Relaxed crystal structures

Ti2RuO6 (P-31m), relaxed in r2SCAN:
{"group": "P-31m", "cell": {"a": 4.978, "c": 4.299}, "sites": [["Ti", "2c", "1/3", "2/3", 0], ["Ru", "1b", 0, 0, 0.5], ["O", "6k", 0.3341, 0, 0.2416]]}

Ti2RuO6 (P21/c), relaxed in r2SCAN:
{"group": "P2_1/c", "cell": {"a": 7.501, "b": 4.617, "c": 5.474, "beta": 95.47}, "sites": [["Ru", "2a", 0, 0, 0], ["Ti", "4e", 0.3366, -0.0015, 0.3194], ["O", "4e", 0.102, 0.299, 0.8053], ["O", "4e", 0.4352, 0.3061, 0.1307], ["O", "4e", 0.7624, 0.2969, 0.4628]]}

Ti2RuO6 (I41/amd), relaxed in r2SCAN:
{"group": "I4_1/amd", "origin": 1, "cell": {"a": 3.81, "c": 28.844}, "sites": [["Ru", "4a", 0, 0, 0], ["Ti", "8e", 0, 0, 0.3343], ["O", "8e", 0, 0, 0.0702], ["O", "8e", 0, 0, 0.2648], ["O", "8e", 0, 0, 0.4023]]}

Ti2RuO6 (P21/c), relaxed in r2SCAN:
{"group": "P2_1/c", "cell": {"a": 30.135, "b": 4.578, "c": 5.465, "beta": 94.16}, "sites": [["Ru", "4e", 0.0422, -0.0002, 0.1798], ["Ru", "4e", 0.1266, -0.0005, 0.5401], ["Ti", "4e", 0.2107, -0.0013, 0.8506], ["Ti", "4e", 0.2929, 0.0025, 0.1871], ["Ti", "4e", 0.3759, -0.0013, 0.5105], ["Ti", "4e", 0.4585, 0.0012, 0.838], ["O", "4e", 0.0677, 0.3061, 0.9877], ["O", "4e", 0.1523, 0.3, 0.3417], ["O", "4e", 0.2356, 0.3039, 0.657], ["O", "4e", 0.3183, 0.3035, 0.9814], ["O", "4e", 0.4011, 0.3033, 0.3064], ["O", "4e", 0.4839, 0.3034, 0.6312], ["O", "4e", 0.5667, 0.3033, 0.9561], ["O", "4e", 0.6495, 0.3035, 0.281], ["O", "4e", 0.7323, 0.3036, 0.6061], ["O", "4e", 0.8142, 0.2961, 0.9286], ["O", "4e", 0.8987, 0.3039, 0.2643], ["O", "4e", 0.9831, 0.3063, 0.6263]]}

Ti2RuO6 (Pbcn), relaxed in r2SCAN:
{"group": "Pbcn", "cell": {"a": 13.583, "b": 5.536, "c": 4.959}, "sites": [["Ru", "4c", 0, 0.1375, 0.25], ["Ti", "8d", 0.1681, 0.3437, 0.7282], ["O", "8d", 0.0896, 0.3774, 0.4139], ["O", "8d", 0.0799, 0.1262, 0.9087], ["O", "8d", 0.2577, 0.1209, 0.5722]]}

Ti2RuO6 (P-421m), relaxed in r2SCAN:
{"group": "P-42_1m", "cell": {"a": 4.576, "c": 35.923}, "sites": [["Ru", "2c", 0, 0.5, 0.0216], ["Ru", "2c", 0, 0.5, 0.1072], ["Ti", "2c", 0, 0.5, 0.191], ["Ti", "2c", 0, 0.5, 0.2734], ["Ti", "2c", 0, 0.5, 0.3559], ["Ti", "2c", 0, 0.5, 0.4383], ["Ti", "2c", 0, 0.5, 0.5208], ["Ti", "2c", 0, 0.5, 0.6033], ["Ti", "2c", 0, 0.5, 0.6858], ["Ti", "2c", 0, 0.5, 0.7683], ["Ru", "2c", 0, 0.5, 0.8515], ["Ru", "2c", 0, 0.5, 0.9358], ["O", "4e", 0.3038, 0.8038, 0.0214], ["O", "4e", 0.3, 0.8, 0.107], ["O", "4e", 0.3016, 0.8016, 0.1911], ["O", "4e", 0.3046, 0.8046, 0.2732], ["O", "4e", 0.3044, 0.8044, 0.3557], ["O", "4e", 0.3044, 0.8044, 0.4381], ["O", "4e", 0.3044, 0.8044, 0.5206], ["O", "4e", 0.3044, 0.8044, 0.6031], ["O", "4e", 0.3045, 0.8045, 0.6856], ["O", "4e", 0.3046, 0.8046, 0.768], ["O", "4e", 0.3, 0.8, 0.8502], ["O", "4e", 0.3024, 0.8024, 0.9355]]}

Ti2RuO6 (P-421m), no spin, relaxed in r2SCAN:
{"group": "P-42_1m", "cell": {"a": 4.573, "c": 17.935}, "sites": [["Ru", "2c", 0, 0.5, 0.0449], ["Ti", "2c", 0, 0.5, 0.2137], ["Ti", "2c", 0, 0.5, 0.3786], ["Ti", "2c", 0, 0.5, 0.5439], ["Ti", "2c", 0, 0.5, 0.7096], ["Ru", "2c", 0, 0.5, 0.8744], ["O", "4e", 0.3056, 0.8056, 0.0418], ["O", "4e", 0.2983, 0.7983, 0.2114], ["O", "4e", 0.3045, 0.8045, 0.3758], ["O", "4e", 0.3044, 0.8044, 0.5412], ["O", "4e", 0.304, 0.804, 0.7063], ["O", "4e", 0.2964, 0.7964, 0.8718]]}

Ti2RuO6 (Pmn21), relaxed in r2SCAN:
{"group": "Pmn2_1", "cell": {"a": 2.993, "b": 54.913, "c": 4.577}, "sites": [["Ru", "2a", 0, 0.0207, -0.0069], ["Ru", "2a", 0, 0.1036, -0.0077], ["Ti", "2a", 0, 0.1876, 0.0036], ["Ti", "2a", 0, 0.2709, 0.004], ["Ti", "2a", 0, 0.3542, 0.004], ["Ti", "2a", 0, 0.4375, 0.0041], ["Ti", "2a", 0, 0.5208, 0.0041], ["Ti", "2a", 0, 0.6041, 0.0041], ["Ti", "2a", 0, 0.6875, 0.004], ["Ti", "2a", 0, 0.7708, 0.0037], ["Ru", "2a", 0, 0.855, 0], ["Ru", "2a", 0, 0.9378, -0.0066], ["O", "2a", 0, 0.0456, 0.294], ["O", "2a", 0, 0.1285, 0.2953], ["O", "2a", 0, 0.213, 0.309], ["O", "2a", 0, 0.2963, 0.3095], ["O", "2a", 0, 0.3796, 0.3095], ["O", "2a", 0, 0.4629, 0.3095], ["O", "2a", 0, 0.5462, 0.3095], ["O", "2a", 0, 0.6295, 0.3095], ["O", "2a", 0, 0.7129, 0.3095], ["O", "2a", 0, 0.7964, 0.3071], ["O", "2a", 0, 0.8798, 0.2965], ["O", "2a", 0, 0.9626, 0.2939], ["O", "2a", 0, 0.9959, 0.6927], ["O", "2a", 0, 0.0788, 0.6927], ["O", "2a", 0, 0.162, 0.6997], ["O", "2a", 0, 0.2454, 0.7006], ["O", "2a", 0, 0.3288, 0.6999], ["O", "2a", 0, 0.4121, 0.6998], ["O", "2a", 0, 0.4954, 0.6998], ["O", "2a", 0, 0.5788, 0.6998], ["O", "2a", 0, 0.6621, 0.6999], ["O", "2a", 0, 0.7454, 0.7002], ["O", "2a", 0, 0.8289, 0.694], ["O", "2a", 0, 0.913, 0.6918]]}

PdTi2O6 (P21/c), no spin, relaxed in r2SCAN:
{"group": "P2_1/c", "cell": {"a": 30.084, "b": 4.596, "c": 5.446, "beta": 93.78}, "sites": [["Pd", "4e", 0.0421, -0.0007, 0.1775], ["Pd", "4e", 0.1259, 0, 0.5328], ["Ti", "4e", 0.2101, -0.0006, 0.8674], ["Ti", "4e", 0.2928, 0.0008, 0.1918], ["Ti", "4e", 0.3758, -0.0007, 0.515], ["Ti", "4e", 0.4585, 0.0007, 0.8382], ["O", "4e", 0.0636, 0.3547, 1.0099], ["O", "4e", 0.151, 0.3282, 0.3499], ["O", "4e", 0.2349, 0.312, 0.6662], ["O", "4e", 0.3179, 0.3063, 0.9875], ["O", "4e", 0.4009, 0.3053, 0.3102], ["O", "4e", 0.4838, 0.3052, 0.633], ["O", "4e", 0.5666, 0.3052, 0.9558], ["O", "4e", 0.6494, 0.3055, 0.2789], ["O", "4e", 0.7321, 0.308, 0.6041], ["O", "4e", 0.8131, 0.3199, 0.9347], ["O", "4e", 0.8954, 0.3538, 0.3008], ["O", "4e", 0.9794, 0.3565, 0.6561]]}

PdTi2O6 (P42/mnm), no spin, relaxed in r2SCAN:
{"group": "P4_2/mnm", "cell": {"a": 4.584, "c": 9.01}, "sites": [["Pd", "2a", 0, 0, 0], ["Ti", "4e", 0, 0, 0.3332], ["O", "4f", 0.3068, 0.3068, 0], ["O", "8j", 0.3047, 0.3047, 0.3289]]}
